Relaxed structures: Pnma YAlO3(001) on I-42d CuGaS2(110)

2 cells of YAlO3(001) on 2 of CuGaS2(110), with [010] along [1-10]; the film is strained by +2.0% and −1.5% in the plane and −0.1% along its normal. The learned potential PET-MAD placed the film on the substrate, for up to three pairs of terminations. DFT then relaxed up to 6 Å on each side of the interface, with the rest of the substrate held and the rest of the film rigid, and the same atoms of each slab alone.

The interface (28 Al, 24 Cu, 24 Ga, 84 O, 48 S and 28 Y atoms), relaxed in r2SCAN+rVV10:
236
Lattice="4.3727 6.0972 0 -8.5019 6.0972 0 0 0 53.76" pbc="T T F"
S -3.189 2.337 6.893
S -5.254 8.434 6.893
S -7.486 5.406 7.217
S -1.048 5.406 7.217
Cu -1.369 3.237 7.746
Ga -5.573 6.471 7.738
Ga 0.864 6.471 7.738
Cu -3.434 9.334 7.746
Cu -6.149 8.968 8.914
Cu 0.289 8.968 8.914
S 0.088 2.283 9.125
S -4.242 5.25 9.092
S 2.195 5.25 9.092
Ga -2.126 6.092 9.09
Ga 4.312 6.092 9.09
S -1.976 8.38 9.125
S -3.174 2.287 10.959
Ga -1.013 3.061 10.969
S -7.455 5.346 10.976
S -1.018 5.346 10.976
Cu -5.294 6.093 10.954
Cu 1.143 6.093 10.954
S -5.239 8.384 10.959
Ga -3.078 9.158 10.969
Cu 0 0 12.845
S 0.029 2.285 12.847
Ga -4.251 3.049 12.845
Ga 2.186 3.049 12.845
S -4.22 5.337 12.843
S 2.218 5.337 12.843
Cu -2.065 6.097 12.845
S -2.035 8.382 12.847
S -3.187 2.288 14.722
Cu -1.032 3.049 14.721
S -1.003 5.334 14.719
Ga -5.283 6.097 14.721
Ga 1.154 6.097 14.721
S -5.252 8.385 14.722
Cu -3.097 9.146 14.721
S -3.067 11.431 14.719
Ga 0 0 16.596
S 0.031 2.288 16.595
Cu -4.251 3.049 16.596
Cu 2.186 3.049 16.596
S -4.221 5.334 16.598
S 2.216 5.334 16.598
Ga -2.065 6.097 16.596
S -2.033 8.385 16.595
Ga -1.032 3.049 18.472
S -7.438 5.337 18.474
S -1.001 5.337 18.474
Cu -5.283 6.097 18.472
Cu 1.154 6.097 18.472
S -5.254 8.382 18.471
S 1.183 8.382 18.471
Ga -3.097 9.146 18.472
Cu 0 0 20.348
S 0.029 2.285 20.35
Ga -4.251 3.049 20.348
Ga 2.186 3.049 20.348
S -4.22 5.337 20.346
S 2.218 5.337 20.346
Cu -2.065 6.097 20.348
S -2.035 8.382 20.35
S -3.187 2.288 22.226
Cu -1.032 3.049 22.224
S -1.003 5.334 22.222
Ga -5.283 6.097 22.224
Ga 1.154 6.097 22.224
S -5.252 8.385 22.226
Cu -3.097 9.146 22.224
S -3.067 11.431 22.222
S 0.035 2.289 24.099
Cu -4.253 3.053 24.095
Cu 2.181 3.061 24.092
S -4.229 5.328 24.105
S 2.209 5.337 24.102
Ga -2.072 6.084 24.102
Ga 4.368 6.095 24.102
S -2.024 8.375 24.078
S -5.237 8.346 25.935
Ga -3.089 9.151 25.937
Ga -1.035 3.05 25.967
S -1.017 5.336 25.989
Cu -5.29 6.062 26.001
Cu 1.149 6.053 26.005
S 1.194 8.348 25.95
S -3.078 11.434 25.982
Ga -4.137 3.163 27.779
Cu -2.14 6.09 27.846
S -2.002 8.409 27.81
Ga -6.295 9.123 27.772
S 0.008 2.266 27.857
S 2.144 5.303 27.888
S -4.299 5.393 27.928
Cu 4.3 6.059 27.856
O -3.297 2.524 29.361
O -5.535 8.38 29.352
O -1.185 5.217 29.514
O -7.422 5.486 29.513
Y 0.726 6.308 30.113
Y -3.421 9.405 30.107
Y -1.184 3.145 30.397
Y -5.471 6.178 30.385
O -1.073 7.665 30.457
O 3.256 4.548 30.56
Al 2.034 3.158 30.699
Al -2.233 6.181 30.653
Al 4.205 6.159 30.658
Al -0.065 9.225 30.699
O 0.733 1.767 30.831
O -3.519 4.775 30.887
O 0.787 4.351 31.349
O 2.653 6.976 31.3
O -3.498 7.394 31.311
O -1.595 10.019 31.362
O -1.375 5.778 32.183
O 0.637 8.529 32.163
O -5.649 8.765 32.184
O -3.616 11.649 32.205
O -1.294 3.205 32.641
O -5.534 6.234 32.663
Y 2.895 4.816 32.99
Al -4.411 7.72 33.042
Al 2.044 7.735 33.039
Y -1.385 7.877 32.998
Al -0.153 4.693 33.052
Al -2.215 10.8 33.056
Y -3.141 4.526 33.183
Y -7.392 7.572 33.184
O 1.053 6.136 33.422
O -3.229 9.199 33.408
O -0.918 0.985 34.108
O 0.924 3.554 34.111
O -5.17 4.019 34.107
O -3.315 6.608 34.105
O -2.995 2.518 34.613
O -1.192 5.03 34.621
O -7.243 5.558 34.633
O -5.441 8.076 34.624
O 3.178 4.609 35.216
O -1.073 7.658 35.216
Y -1.026 3.007 35.579
Al 1.993 3.149 35.642
Y -5.277 6.055 35.579
Al -2.257 6.198 35.642
Al 4.181 6.198 35.641
Al -0.071 9.246 35.641
Y 0.763 6.341 35.709
Y -3.488 9.39 35.709
O 0.809 1.689 36.07
O -3.442 4.738 36.07
O 0.947 4.308 36.715
O 2.746 6.82 36.712
O -3.304 7.356 36.715
O -1.505 9.869 36.712
O -1.179 5.831 37.152
O 0.621 8.346 37.153
O -5.43 8.88 37.152
O -3.63 11.395 37.153
O -1.315 3.212 37.797
O -5.566 6.261 37.797
Al -0.131 4.673 38.225
Y 2.89 4.817 38.158
Al -4.382 7.722 38.225
Al 2.055 7.721 38.225
Y -1.361 7.866 38.158
Al -2.196 10.77 38.225
Y -3.15 4.531 38.287
Y -7.401 7.579 38.287
O 1.053 6.134 38.651
O -3.198 9.183 38.651
O -0.882 1.002 39.293
O 0.916 3.517 39.295
O -5.133 4.05 39.293
O -3.335 6.565 39.295
O -3.008 2.526 39.734
O -1.21 5.04 39.733
O -7.259 5.575 39.734
O -5.461 8.089 39.733
O 3.178 4.609 40.377
O -1.073 7.658 40.377
Y -1.026 3.007 40.74
Y -5.277 6.055 40.74
Al 1.993 3.149 40.803
Al -2.257 6.198 40.803
Al 4.181 6.198 40.802
Al -0.071 9.246 40.802
Y 0.763 6.341 40.87
Y -3.488 9.39 40.87
O 0.809 1.689 41.231
O -3.442 4.738 41.231
O 0.944 4.322 41.848
O 2.733 6.818 41.847
O -3.307 7.37 41.848
O -1.518 9.867 41.847
O -1.168 5.837 42.313
O 0.62 8.331 42.313
O -5.419 8.886 42.313
O -3.631 11.38 42.313
O -1.326 3.221 42.962
O -5.577 6.27 42.962
Y 2.904 4.805 43.328
Y -1.347 7.854 43.328
Al -0.133 4.677 43.388
Al -4.384 7.725 43.388
Al 2.052 7.722 43.387
Al -2.199 10.771 43.387
Y -3.129 4.514 43.468
Y -7.38 7.563 43.468
O 1.074 6.118 43.821
O -3.177 9.167 43.821
O -0.884 0.943 44.336
O 0.972 3.534 44.338
O -5.135 3.992 44.336
O -3.279 6.582 44.338
O -3.039 2.492 44.949
O -1.188 5.079 44.948
O -7.29 5.541 44.949
O -5.438 8.128 44.948
O 3.255 4.552 45.781
O -0.996 7.6 45.781
Al -0.265 0.217 45.876
Al 1.861 3.183 45.877
Al -4.516 3.266 45.876
Al -2.39 6.231 45.877
Y 0.913 6.236 46.04
Y -3.338 9.284 46.04
Y -1.031 3.014 46.079
Y -5.282 6.063 46.079
O 0.891 1.632 46.29
O -3.36 4.681 46.29
O 0.722 4.224 46.867
O 2.756 7.061 46.863
O -3.529 7.273 46.867
O -1.495 10.11 46.863

The strained slab of Pnma YAlO3(001) alone (28 Al, 84 O and 28 Y atoms), relaxed in r2SCAN+rVV10:
140
Lattice="4.3727 6.0972 0 -8.5019 6.0972 0 0 0 30.72" pbc="T T F"
O -3.019 2.276 6.719
O -0.976 5.124 6.719
O -7.27 5.324 6.719
O -5.226 8.172 6.719
O 3.093 4.665 7.284
O -1.162 7.717 7.282
Y -1.184 3.116 7.544
Y -5.436 6.165 7.546
Y 0.78 6.324 7.494
Y -3.467 9.37 7.49
Al 2.135 3.11 7.704
Al 4.259 6.072 7.704
Al -2.117 6.159 7.704
Al 0.008 9.121 7.704
O 0.741 1.736 7.798
O -3.511 4.785 7.799
O 0.927 4.26 8.63
O 2.782 6.848 8.629
O -3.324 7.309 8.631
O -1.469 9.897 8.63
O -1.235 5.806 9.242
O 0.625 8.399 9.242
O -5.489 8.852 9.243
O -3.625 11.451 9.243
O -1.332 3.222 9.76
O -5.582 6.27 9.762
Y 2.867 4.827 10.125
Y -1.385 7.877 10.125
Al -0.129 4.666 10.195
Al -4.381 7.715 10.196
Al 2.059 7.717 10.195
Al -2.192 10.766 10.195
Y -3.166 4.538 10.255
Y -7.417 7.586 10.255
O 1.059 6.124 10.61
O -3.193 9.174 10.61
O -0.885 1.006 11.261
O 0.91 3.51 11.262
O -5.136 4.054 11.261
O -3.34 6.559 11.262
O -2.999 2.526 11.727
O -1.209 5.024 11.726
O -7.25 5.575 11.728
O -5.459 8.072 11.727
O 3.177 4.606 12.354
O -1.074 7.654 12.354
Y -1.028 3.003 12.717
Y -5.279 6.052 12.717
Al 1.992 3.146 12.78
Al -2.259 6.195 12.78
Al 4.179 6.194 12.779
Y 0.762 6.338 12.847
Al -0.072 9.243 12.779
Y -3.489 9.387 12.847
O 0.808 1.686 13.208
O -3.443 4.734 13.208
O 0.946 4.304 13.853
O 2.744 6.817 13.851
O -3.305 7.353 13.853
O -1.506 9.866 13.851
O -1.18 5.828 14.29
O 0.619 8.342 14.291
O -5.431 8.876 14.29
O -3.632 11.391 14.291
O -1.316 3.209 14.935
O -5.567 6.258 14.935
Y 2.889 4.814 15.296
Y -1.362 7.863 15.296
Y -3.152 4.527 15.425
Al -0.133 4.67 15.363
Y -7.403 7.576 15.425
Al -4.384 7.718 15.363
Al 2.054 7.718 15.363
Al -2.197 10.767 15.363
O 1.052 6.131 15.789
O -3.199 9.179 15.789
O -0.883 0.998 16.431
O 0.915 3.513 16.433
O -5.134 4.047 16.431
O -3.336 6.562 16.433
O -3.009 2.523 16.872
O -1.212 5.037 16.871
O -7.26 5.571 16.872
O -5.463 8.085 16.871
O 3.177 4.606 17.514
O -1.074 7.654 17.514
Y -1.028 3.003 17.878
Al 1.992 3.146 17.941
Y -5.279 6.052 17.878
Al -2.259 6.195 17.941
Al 4.179 6.194 17.94
Al -0.072 9.243 17.94
Y 0.762 6.338 18.008
Y -3.489 9.387 18.008
O 0.808 1.686 18.369
O -3.443 4.734 18.369
O 0.943 4.318 18.986
O 2.732 6.814 18.985
O -3.308 7.367 18.986
O -1.519 9.863 18.985
O -1.169 5.834 19.451
O 0.618 8.328 19.451
O -5.42 8.882 19.451
O -3.633 11.376 19.451
O -1.327 3.218 20.1
O -5.578 6.267 20.1
Al -0.134 4.673 20.526
Y 2.902 4.802 20.466
Al -4.385 7.722 20.526
Al 2.05 7.719 20.525
Y -1.348 7.85 20.466
Al -2.2 10.767 20.525
Y -3.13 4.511 20.607
Y -7.381 7.56 20.607
O 1.072 6.115 20.959
O -3.179 9.163 20.959
O -0.886 0.94 21.474
O 0.97 3.53 21.476
O -5.137 3.988 21.474
O -3.281 6.579 21.476
O -3.041 2.489 22.087
O -1.189 5.076 22.086
O -7.292 5.537 22.087
O -5.44 8.124 22.086
O 3.254 4.548 22.919
O -0.997 7.597 22.919
Al -0.266 0.214 23.014
Al 1.86 3.179 23.015
Al -4.517 3.262 23.014
Al -2.391 6.228 23.015
Y -1.032 3.011 23.217
Y -5.283 6.06 23.217
Y 0.911 6.232 23.178
Y -3.34 9.281 23.178
O 0.89 1.628 23.428
O -3.361 4.677 23.428
O 0.721 4.221 24.005
O 2.755 7.058 24.001
O -3.53 7.27 24.005
O -1.496 10.107 24.001

The interface (28 Al, 24 Cu, 24 Ga, 84 O, 48 S and 28 Y atoms), relaxed in r2SCAN+rVV10:
236
Lattice="4.3727 6.0972 0 -8.5019 6.0972 0 0 0 53.76" pbc="T T F"
S -3.189 2.337 6.7
S -5.254 8.434 6.7
S -7.486 5.406 7.024
S -1.048 5.406 7.024
Ga -5.573 6.471 7.545
Ga 0.864 6.471 7.545
Cu -1.369 3.237 7.553
Cu -3.434 9.334 7.553
Cu -6.149 8.968 8.722
Cu 0.289 8.968 8.722
S 0.088 2.283 8.932
S -4.242 5.25 8.899
S 2.195 5.25 8.899
Ga -2.126 6.092 8.897
Ga 4.312 6.092 8.897
S -1.976 8.38 8.932
S -3.174 2.287 10.766
Ga -1.013 3.061 10.776
S -7.455 5.346 10.783
S -1.018 5.346 10.783
Cu -5.294 6.093 10.761
Cu 1.143 6.093 10.761
S -5.239 8.384 10.766
Ga -3.078 9.158 10.776
Cu 0 0 12.652
S 0.029 2.285 12.654
Ga -4.251 3.049 12.652
Ga 2.186 3.049 12.652
S -4.22 5.337 12.65
S 2.218 5.337 12.65
Cu -2.065 6.097 12.652
S -2.035 8.382 12.654
S -3.187 2.288 14.53
Cu -1.032 3.049 14.528
S -1.003 5.334 14.526
Ga -5.283 6.097 14.528
Ga 1.154 6.097 14.528
S -5.252 8.385 14.53
Cu -3.097 9.146 14.528
S -3.067 11.431 14.526
Ga 0 0 16.404
S 0.031 2.288 16.402
Cu -4.251 3.049 16.404
Cu 2.186 3.049 16.404
S -4.221 5.334 16.405
S 2.216 5.334 16.405
Ga -2.065 6.097 16.404
S -2.033 8.385 16.402
Ga -1.032 3.049 18.279
S -7.438 5.337 18.281
S -1.001 5.337 18.281
Cu -5.283 6.097 18.279
Cu 1.154 6.097 18.279
S -5.254 8.382 18.278
S 1.183 8.382 18.278
Ga -3.097 9.146 18.279
Cu 0 0 20.155
S 0.029 2.285 20.157
Ga -4.251 3.049 20.155
Ga 2.186 3.049 20.155
S -4.22 5.337 20.154
S 2.218 5.337 20.154
Cu -2.065 6.097 20.155
S -2.035 8.382 20.157
S -3.187 2.288 22.033
Cu -1.032 3.049 22.031
S -1.003 5.334 22.029
Ga -5.283 6.097 22.031
Ga 1.154 6.097 22.031
S -5.252 8.385 22.033
Cu -3.097 9.146 22.031
S -3.067 11.431 22.029
Ga 0.011 0.027 23.898
S 0.036 2.315 23.882
Cu -4.224 3.05 23.931
S -4.232 5.329 23.919
S 2.233 5.326 23.894
Ga -2.08 6.094 23.905
S -1.999 8.382 23.876
Cu -6.303 9.138 23.922
Ga -1.04 3.113 25.748
Cu 1.149 6.116 25.711
S -5.182 8.31 25.745
Ga -3.087 9.166 25.709
S -3.171 2.289 25.818
S -7.428 5.337 25.781
S -1.025 5.386 25.8
Cu -5.242 6.03 25.861
Cu 3.822 6.084 27.125
S 0.134 2.159 27.436
Ga 2.214 3.106 27.486
Cu -2.141 6.164 27.602
S -2.058 8.469 27.612
Ga -4.236 3.102 27.661
S 1.854 5.261 27.682
S -4.266 5.343 27.819
O -5.804 9.004 29.323
O 0.493 8.714 29.455
O -1.483 6.053 29.591
O 3.085 6.906 29.597
O -6.308 6.614 30.071
Y 0.389 2.001 30.197
O -1.427 3.522 30.253
Y -3.287 4.791 30.347
Y 2.708 4.967 30.407
Y -1.601 8.07 30.375
Al -2.499 1.861 30.532
Al -5.049 7.871 30.462
O -3.45 9.802 30.645
Al -0.442 5.089 30.674
Al -6.771 5.107 30.796
O 0.833 6.422 30.955
O -3.65 6.971 31.132
O 0.77 3.898 31.461
O -5.309 4.44 31.505
O -1.128 1.506 31.869
O -3.301 2.846 32.046
O -5.603 8.508 32.056
O -1.449 5.432 32.151
O -7.542 5.836 32.21
O -1.409 8.04 32.625
O 2.916 4.992 32.696
Y -1.295 3.351 33.059
Al -4.695 3.541 33.065
Al 1.747 3.525 33.094
Y -5.562 6.495 33.139
Y -3.768 9.763 33.117
Al -0.433 0.488 33.176
Al -2.477 6.551 33.167
Y 0.558 6.747 33.171
O -3.72 5.171 33.515
O 0.643 2.07 33.593
O -3.586 7.715 34.133
O 0.681 4.692 34.163
O -1.759 10.256 34.16
O 2.498 7.18 34.267
O 0.356 8.736 34.614
O -5.655 9.263 34.624
O -1.443 6.235 34.67
O -3.889 11.78 34.684
O -1.571 3.599 35.286
O -5.822 6.647 35.286
Y 2.632 5.2 35.649
Y -1.619 8.248 35.649
Al -2.574 2.009 35.712
Al -6.825 5.057 35.712
Al -0.388 5.058 35.712
Al -4.639 8.106 35.712
Y 0.844 1.867 35.779
Y -3.407 4.916 35.779
O 0.795 6.516 36.14
O -3.456 9.565 36.14
O -1.141 1.389 36.785
O 0.662 3.898 36.782
O -5.392 4.438 36.785
O -3.589 6.947 36.782
O -3.268 2.912 37.222
O -1.463 5.423 37.223
O -7.519 5.961 37.222
O -5.714 8.472 37.223
O 2.92 4.992 37.867
O -1.332 8.041 37.867
Y -1.282 3.393 38.228
Y -5.533 6.441 38.228
Al -0.449 0.485 38.295
Al -4.7 3.533 38.295
Al 1.737 3.533 38.295
Al -2.514 6.582 38.295
Y 0.506 6.725 38.357
Y -3.745 9.774 38.357
O 0.554 2.075 38.721
O -3.696 5.123 38.721
O 0.686 4.693 39.363
O 2.492 7.203 39.365
O -3.565 7.742 39.363
O -1.759 10.252 39.365
O -1.439 6.217 39.804
O 0.366 8.726 39.803
O -5.69 9.266 39.804
O -3.885 11.775 39.803
O -1.571 3.599 40.446
O -5.822 6.647 40.446
Y 2.632 5.2 40.81
Y -1.619 8.248 40.81
Y 0.844 1.867 40.94
Al -2.574 2.009 40.873
Y -3.407 4.916 40.94
Al -6.825 5.057 40.873
Al -0.388 5.058 40.872
Al -4.639 8.106 40.872
O 0.795 6.516 41.301
O -3.456 9.565 41.301
O 0.656 3.874 41.927
O -3.595 6.923 41.927
O -1.171 1.41 41.99
O -5.422 4.459 41.99
O -3.266 2.964 42.324
O -7.517 6.012 42.324
O -1.44 5.423 42.422
O -5.691 8.471 42.422
O 2.871 4.988 43
O -1.38 8.037 43
Al -0.453 0.477 43.446
Al -4.704 3.526 43.446
Y -1.298 3.397 43.46
Al 1.749 3.537 43.455
Y -5.548 6.445 43.46
Al -2.502 6.586 43.455
Y 0.567 6.697 43.514
Y -3.684 9.745 43.514
O 0.597 2.062 43.905
O -3.654 5.111 43.905
O 0.634 4.648 44.451
O -3.617 7.697 44.451
O 2.611 7.227 44.687
O 0.368 8.559 44.709
O -1.64 10.276 44.687
O -3.883 11.608 44.709
O -1.423 6.183 45.163
O -5.674 9.231 45.163
O -1.56 3.563 45.874
O -5.811 6.612 45.874
Al -2.872 2.178 46.037
Al -0.155 5.076 46.026
Al -7.123 5.226 46.037
Al -4.406 8.125 46.026
Y 0.8 2.102 46.135
Y -3.451 5.15 46.135
Y 2.776 5.279 46.19
Y -1.475 8.328 46.19
O 0.88 6.606 46.484
O -3.371 9.655 46.484
O 0.931 4.052 47.032
O -3.32 7.1 47.032
O -4.032 3.233 47.072
O -8.282 6.282 47.072

The strained slab of Pnma YAlO3(001) alone (28 Al, 84 O and 28 Y atoms), relaxed in r2SCAN+rVV10:
140
Lattice="4.3727 6.0972 0 -8.5019 6.0972 0 0 0 32" pbc="T T F"
O 2.981 6.959 7.145
O -6.083 9.196 7.322
O -1.596 6.081 7.393
O 0.342 8.889 7.406
O -6.35 6.62 7.77
Y 0.331 2.071 7.879
O -1.427 3.531 7.949
Y -1.593 8.091 8.13
Al -2.594 1.903 8.166
Y -3.319 4.776 8.214
Y 2.679 5.064 8.243
Al -5.177 7.982 8.248
O -3.386 9.818 8.312
Al -0.52 5.12 8.459
Al -6.771 5.139 8.588
O 0.797 6.418 8.672
O -3.777 7.01 8.829
O 0.659 3.911 9.334
O -5.32 4.524 9.373
O -1.119 1.428 9.542
O -3.264 2.863 9.895
O -1.528 5.404 9.936
O -5.615 8.515 9.918
O -7.551 5.82 10.001
O -1.397 8.022 10.38
O 2.897 4.997 10.486
Y -1.274 3.314 10.828
Al -0.431 0.49 10.944
Al -4.691 3.548 10.878
Al 1.722 3.524 10.895
Y -5.551 6.495 10.918
Y 0.578 6.755 10.939
Y -3.778 9.763 10.923
Al -2.466 6.55 10.989
O -3.728 5.191 11.338
O 0.617 2.057 11.386
O -3.572 7.727 11.928
O 0.688 4.704 11.971
O 2.499 7.199 12.029
O -1.767 10.234 11.966
O 0.346 8.729 12.416
O -5.665 9.27 12.432
O -1.428 6.243 12.46
O -3.896 11.772 12.467
O -1.572 3.601 13.079
O -5.823 6.65 13.079
Y 2.631 5.202 13.443
Y -1.62 8.251 13.443
Al -2.575 2.011 13.506
Al -6.826 5.059 13.506
Al -0.389 5.06 13.505
Al -4.64 8.108 13.505
Y 0.843 1.869 13.572
Y -3.408 4.918 13.572
O 0.795 6.518 13.933
O -3.457 9.567 13.933
O -1.142 1.391 14.579
O 0.661 3.901 14.576
O -5.393 4.44 14.579
O -3.59 6.949 14.576
O -3.268 2.915 15.015
O -1.464 5.426 15.016
O -7.519 5.963 15.015
O -5.715 8.474 15.016
O 2.919 4.994 15.66
O -1.332 8.043 15.66
Y -1.283 3.395 16.021
Y -5.534 6.444 16.021
Al -0.45 0.487 16.088
Al -4.701 3.536 16.088
Al 1.736 3.535 16.088
Al -2.515 6.584 16.088
Y 0.505 6.728 16.151
Y -3.746 9.776 16.151
O 0.554 2.077 16.514
O -3.697 5.126 16.514
O 0.686 4.695 17.156
O 2.491 7.205 17.158
O -3.565 7.744 17.156
O -1.76 10.254 17.158
O -1.44 6.22 17.597
O 0.365 8.729 17.596
O -5.691 9.268 17.597
O -3.886 11.777 17.596
O -1.572 3.601 18.24
O -5.823 6.65 18.24
Y 2.631 5.202 18.603
Y -1.62 8.251 18.603
Y 0.843 1.869 18.733
Al -2.575 2.011 18.667
Y -3.408 4.918 18.733
Al -6.826 5.059 18.667
Al -0.389 5.06 18.666
Al -4.64 8.108 18.666
O 0.795 6.518 19.094
O -3.457 9.567 19.094
O 0.655 3.876 19.721
O -3.596 6.925 19.721
O -1.171 1.412 19.783
O -5.422 4.461 19.783
O -3.267 2.966 20.117
O -7.518 6.015 20.117
O -1.441 5.425 20.215
O -5.691 8.473 20.215
O 2.87 4.99 20.793
O -1.381 8.039 20.793
Al -0.454 0.48 21.239
Al -4.705 3.528 21.239
Al 1.748 3.539 21.248
Al -2.503 6.588 21.248
Y -1.298 3.399 21.253
Y -5.549 6.447 21.253
Y 0.567 6.699 21.307
Y -3.684 9.748 21.307
O 0.596 2.064 21.698
O -3.655 5.113 21.698
O 0.633 4.651 22.244
O -3.618 7.699 22.244
O 2.61 7.229 22.48
O 0.367 8.562 22.502
O -1.641 10.278 22.48
O -3.884 11.61 22.502
O -1.424 6.185 22.957
O -5.675 9.234 22.957
O -1.561 3.565 23.667
O -5.812 6.614 23.667
Al -2.873 2.18 23.83
Al -0.156 5.078 23.819
Al -7.124 5.229 23.83
Al -4.407 8.127 23.819
Y 0.799 2.104 23.928
Y -3.452 5.152 23.928
Y 2.775 5.282 23.983
Y -1.476 8.33 23.983
O 0.879 6.609 24.277
O -3.372 9.657 24.277
O 0.93 4.054 24.825
O -3.321 7.103 24.825
O -4.032 3.235 24.866
O -8.283 6.284 24.866
